Relaxed structures from a DFT study of the reaction AsH3(g) + Cl* → AsH2* + HCl(g) (exchange with a surface group; the two bonds swap partners) at a surface Ge atom next to Si on Cl-covered Si(001)-2×1

They can include metastable forms, forms that only their symmetry keeps from distorting, and reference structures, such as a clean host or a free molecule. Many lattices were held, and may come from another functional. Learned potentials proposed many of the starting structures, and made any amorphous part.

A slab (1 As, 15 Cl, 1 Ge, 34 H and 111 Si atoms), relaxed in r2SCAN+rVV10 with the first 64 atoms held:
162
Lattice="15.3748 0 0 0 15.3748 0 0 0 27.5" pbc="T T F"
H 1.922 0.789 6
H 5.766 0.789 6
H 9.609 0.789 6
H 13.453 0.789 6
H 1.922 3.055 6
H 5.766 3.055 6
H 9.609 3.055 6
H 13.453 3.055 6
H 1.922 4.633 6
H 5.766 4.633 6
H 9.609 4.633 6
H 13.453 4.633 6
H 1.922 6.899 6
H 5.766 6.899 6
H 9.609 6.899 6
H 13.453 6.899 6
H 1.922 8.476 6
H 5.766 8.476 6
H 9.609 8.476 6
H 13.453 8.476 6
H 1.922 10.742 6
H 5.766 10.742 6
H 9.609 10.742 6
H 13.453 10.742 6
H 1.922 12.32 6
H 5.766 12.32 6
H 9.609 12.32 6
H 13.453 12.32 6
H 1.922 14.586 6
H 5.766 14.586 6
H 9.609 14.586 6
H 13.453 14.586 6
Si 1.922 1.922 6.968
Si 5.766 1.922 6.968
Si 9.609 1.922 6.968
Si 13.453 1.922 6.968
Si 1.922 5.766 6.968
Si 5.766 5.766 6.968
Si 9.609 5.766 6.968
Si 13.453 5.766 6.968
Si 1.922 9.609 6.968
Si 5.766 9.609 6.968
Si 9.609 9.609 6.968
Si 13.453 9.609 6.968
Si 1.922 13.453 6.968
Si 5.766 13.453 6.968
Si 9.609 13.453 6.968
Si 13.453 13.453 6.968
Si 0 1.922 8.327
Si 3.844 1.922 8.327
Si 7.687 1.922 8.327
Si 11.531 1.922 8.327
Si 0 5.766 8.327
Si 3.844 5.766 8.327
Si 7.687 5.766 8.327
Si 11.531 5.766 8.327
Si 0 9.609 8.327
Si 3.844 9.609 8.327
Si 7.687 9.609 8.327
Si 11.531 9.609 8.327
Si 0 13.453 8.327
Si 3.844 13.453 8.327
Si 7.687 13.453 8.327
Si 11.531 13.453 8.327
Si 3.873 0 9.681
Si 7.657 0 9.682
Si 11.563 0 9.681
Si 15.344 0 9.683
Si 3.876 3.844 9.683
Si 7.658 3.843 9.683
Si 11.562 3.843 9.682
Si 15.346 3.843 9.681
Si 3.875 7.687 9.684
Si 7.657 7.687 9.684
Si 11.558 7.688 9.685
Si 15.343 7.687 9.683
Si 3.876 11.531 9.684
Si 7.658 11.531 9.683
Si 11.562 11.531 9.682
Si 15.345 11.532 9.681
Si 1.922 0 10.961
Si 9.611 0 10.959
Si 1.922 3.843 10.96
Si 9.61 3.845 10.961
Si 1.921 7.687 10.96
Si 9.606 7.687 10.967
Si 1.922 11.531 10.961
Si 9.61 11.529 10.961
Si 5.764 0 11.113
Si 13.452 0 11.117
Si 5.768 3.845 11.118
Si 13.454 3.841 11.113
Si 5.766 7.687 11.12
Si 13.451 7.687 11.117
Si 5.768 11.529 11.119
Si 13.454 11.533 11.113
Si 1.922 1.922 12.281
Si 9.611 1.921 12.279
Si 1.92 5.765 12.28
Si 9.603 5.763 12.285
Si 1.92 9.609 12.281
Si 9.601 9.611 12.287
Si 1.922 13.452 12.283
Si 9.611 13.453 12.278
Si 5.763 1.92 12.509
Si 13.452 1.922 12.513
Si 5.771 5.766 12.518
Si 13.452 5.761 12.509
Si 5.771 9.608 12.519
Si 13.453 9.613 12.509
Si 5.764 13.453 12.511
Si 13.453 13.452 12.513
Si 0.093 1.921 13.761
Si 3.75 1.921 13.763
Si 7.779 1.913 13.753
Si 11.437 1.921 13.765
Si 0.091 5.764 13.761
Si 3.75 5.764 13.758
Si 7.784 5.766 13.772
Si 11.438 5.758 13.755
Si 0.091 9.61 13.762
Si 3.751 9.61 13.759
Si 7.783 9.608 13.777
Si 11.438 9.615 13.755
Si 0.093 13.453 13.763
Si 3.751 13.452 13.763
Si 7.78 13.46 13.756
Si 11.437 13.452 13.762
Si 0.712 -0.001 14.974
Si 3.13 -0.001 14.974
Si 8.401 0 14.971
Si 10.818 -0.001 14.974
Si 0.709 3.843 14.973
Si 3.128 3.844 14.972
Si 8.391 3.833 14.957
Si 10.81 3.843 14.974
Si 0.711 7.686 14.971
Si 3.127 7.687 14.964
Si 10.86 7.687 14.965
Si 0.712 11.531 14.974
Si 3.13 11.529 14.973
Si 8.394 11.54 14.963
Si 10.813 11.531 14.973
Ge 8.406 7.685 15.081
Cl 0.009 -0.001 16.908
Cl 3.832 -0.001 16.908
Cl 7.697 -0.001 16.905
Cl 11.52 0 16.908
Cl 0 3.842 16.905
Cl 3.826 3.846 16.908
Cl 7.662 3.825 16.889
Cl 11.493 3.855 16.917
Cl 0.033 7.683 16.913
Cl 3.825 7.686 16.901
Cl 11.674 7.686 16.86
Cl 0.008 11.53 16.907
Cl 3.833 11.527 16.908
Cl 7.672 11.546 16.897
Cl 11.509 11.525 16.911
As 7.66 7.663 17.405
H 8.703 6.604 17.73
H 8.646 8.774 17.736
